Relaxed structures from a DFT study of SiBr4 adsorbed on bare C54-TiSi2(001)

They can include metastable forms and reference structures, such as a clean host or a free molecule. Learned potentials proposed many of the starting structures, and made any amorphous part.

A slab (4 Br, 65 Si and 32 Ti atoms), relaxed in optB88-vdW with the first 48 atoms held:
101
Lattice="12.6778 0 0 -1.7814 12.6219 0 0 0 27.2808" pbc="T T F"
Si 5.014 0.257 5.052
Ti 2.265 0.789 5.052
Si 12.195 1.321 5.052
Si 9.545 1.835 5.052
Ti 6.797 2.366 5.052
Si 4.05 2.899 5.052
Si 1.398 3.412 5.052
Ti 11.329 3.945 5.052
Si 8.581 4.476 5.052
Si 5.93 4.99 5.052
Ti 3.183 5.522 5.052
Si 0.434 6.054 5.052
Si 10.462 6.568 5.052
Ti 7.714 7.1 5.052
Si 4.966 7.632 5.052
Si 2.316 8.146 5.052
Ti -0.433 8.677 5.052
Si 9.498 9.21 5.052
Si 6.847 9.723 5.052
Ti 4.099 10.256 5.052
Si 1.351 10.787 5.052
Si -1.299 11.3 5.052
Ti 8.631 11.833 5.052
Si 5.883 12.365 5.052
Ti 0 0 7.201
Si 9.93 0.532 7.201
Si 7.279 1.046 7.201
Ti 4.532 1.578 7.201
Si 1.783 2.11 7.201
Si 11.811 2.623 7.201
Ti 9.063 3.156 7.201
Si 6.315 3.688 7.201
Si 3.665 4.201 7.201
Ti 0.916 4.733 7.201
Si 10.847 5.265 7.201
Si 8.196 5.779 7.201
Ti 5.448 6.311 7.201
Si 2.701 6.843 7.201
Si 0.049 7.357 7.201
Ti 9.98 7.889 7.201
Si 7.231 8.421 7.201
Si 4.581 8.934 7.201
Ti 1.834 9.466 7.201
Si -0.914 9.999 7.201
Si 9.113 10.512 7.201
Ti 6.364 11.045 7.201
Si 3.617 11.576 7.201
Si 0.966 12.089 7.201
Si 9.983 4.191 9.331
Si 1.847 5.802 9.345
Si 9.054 6.844 9.339
Si 6.364 7.358 9.345
Ti 3.637 7.897 9.322
Si 10.914 8.937 9.34
Si 5.441 10.001 9.345
Si 9.946 11.564 9.342
Ti 6.335 0.002 9.388
Si 3.602 0.499 9.415
Si 0.961 0.997 9.42
Ti 10.888 1.567 9.423
Si 8.16 2.104 9.375
Si 5.482 2.665 9.362
Ti 2.717 3.18 9.418
Si 0.003 3.689 9.369
Ti 7.267 4.752 9.364
Si 4.51 5.299 9.423
Ti 11.784 6.305 9.399
Si 0.878 8.46 9.38
Ti 8.165 9.453 9.379
Si 2.783 10.47 9.408
Ti 0.041 11.042 9.373
Si 7.262 12.107 9.375
Ti 9.516 5.505 11.45
Si 11.353 0.071 11.48
Si 5.945 1.494 11.472
Si 3.492 1.876 11.467
Ti 0.477 2.361 11.507
Si 10.397 3.064 11.458
Si 7.802 3.356 11.459
Si 2.208 4.668 11.47
Si -0.365 4.875 11.515
Si 6.747 6.181 11.451
Ti 1.342 7.125 11.495
Si 11.252 7.747 11.466
Si 8.647 7.967 11.488
Ti 5.937 8.684 11.484
Ti 10.264 10.166 11.475
Si 7.62 10.887 11.468
Si 5.073 11.164 11.463
Si 4.08 6.685 11.555
Si 3.212 9.1 11.55
Si 0.512 9.699 11.551
Ti 2.403 11.8 11.581
Ti 8.607 0.807 11.653
Ti 5.058 4.003 11.657
Si -0.673 12.003 11.66
Si 2.277 0.745 13
Br 8.687 0.831 14.084
Br 4.888 3.973 14.087
Br 0.809 2.083 14.312
Br 2.118 12.289 14.362

A slab (64 Si and 32 Ti atoms), relaxed in vdW-DF2 with the first 48 atoms held:
96
Lattice="12.8861 0 0 -1.8106 12.8293 0 0 0 27.729" pbc="T T F"
Si 5.096 0.261 5.135
Ti 2.303 0.802 5.135
Si 12.396 1.342 5.135
Si 9.702 1.865 5.135
Ti 6.909 2.405 5.135
Si 4.116 2.946 5.135
Si 1.421 3.468 5.135
Ti 11.515 4.009 5.135
Si 8.722 4.55 5.135
Si 6.028 5.072 5.135
Ti 3.235 5.613 5.135
Si 0.442 6.154 5.135
Si 10.634 6.676 5.135
Ti 7.841 7.217 5.135
Si 5.048 7.757 5.135
Si 2.354 8.28 5.135
Ti -0.44 8.82 5.135
Si 9.654 9.361 5.135
Si 6.959 9.883 5.135
Ti 4.166 10.424 5.135
Si 1.373 10.964 5.135
Si -1.321 11.486 5.135
Ti 8.773 12.027 5.135
Si 5.979 12.568 5.135
Ti 0 0 7.319
Si 10.093 0.541 7.319
Si 7.399 1.063 7.319
Ti 4.606 1.604 7.319
Si 1.813 2.144 7.319
Si 12.005 2.666 7.319
Ti 9.212 3.207 7.319
Si 6.419 3.749 7.319
Si 3.725 4.27 7.319
Ti 0.931 4.811 7.319
Si 11.025 5.352 7.319
Si 8.331 5.873 7.319
Ti 5.538 6.415 7.319
Si 2.745 6.956 7.319
Si 0.05 7.478 7.319
Ti 10.144 8.019 7.319
Si 7.35 8.559 7.319
Si 4.656 9.081 7.319
Ti 1.864 9.622 7.319
Si -0.929 10.163 7.319
Si 9.262 10.685 7.319
Ti 6.469 11.226 7.319
Si 3.677 11.766 7.319
Si 0.982 12.288 7.319
Si 3.703 0.546 9.479
Si 0.941 1.014 9.495
Si 8.27 2.194 9.495
Si 5.508 2.663 9.479
Ti 2.776 3.221 9.53
Si -0.05 3.803 9.542
Si 10.237 4.19 9.506
Ti 7.372 4.817 9.515
Si 1.863 5.873 9.46
Si 9.336 6.91 9.498
Si 6.404 7.487 9.475
Si 0.998 8.548 9.474
Si 10.951 9.127 9.498
Si 5.538 10.163 9.462
Ti 0.03 11.22 9.515
Si 10.051 11.845 9.506
Si 7.45 12.234 9.541
Ti 4.625 12.817 9.529
Ti 11.049 1.604 9.565
Si 4.655 5.414 9.555
Ti -0.896 6.43 9.627
Ti 3.701 8.018 9.576
Ti 8.297 9.606 9.627
Si 2.747 10.624 9.554
Si 7.851 7.091 11.394
Si -0.448 8.945 11.392
Ti 8.542 0.777 11.56
Si 5.899 1.467 11.627
Si 3.311 1.741 11.628
Ti 0.668 2.429 11.56
Ti 4.968 3.934 11.611
Si 2.427 4.85 11.612
Ti 9.812 5.497 11.629
Ti 1.467 7.215 11.615
Ti 5.936 8.823 11.617
Ti 10.476 10.538 11.629
Si 4.972 11.188 11.612
Ti 2.433 12.104 11.612
Si 7.667 3.397 11.666
Si 4.457 6.533 11.743
Si 2.945 9.506 11.742
Si -0.267 12.64 11.667
Si 12.003 0.304 11.774
Si 10.093 2.902 11.776
Si -0.04 4.901 11.882
Si 7.44 11.134 11.882
Si 11.825 6.875 12.565
Si 8.466 9.161 12.567
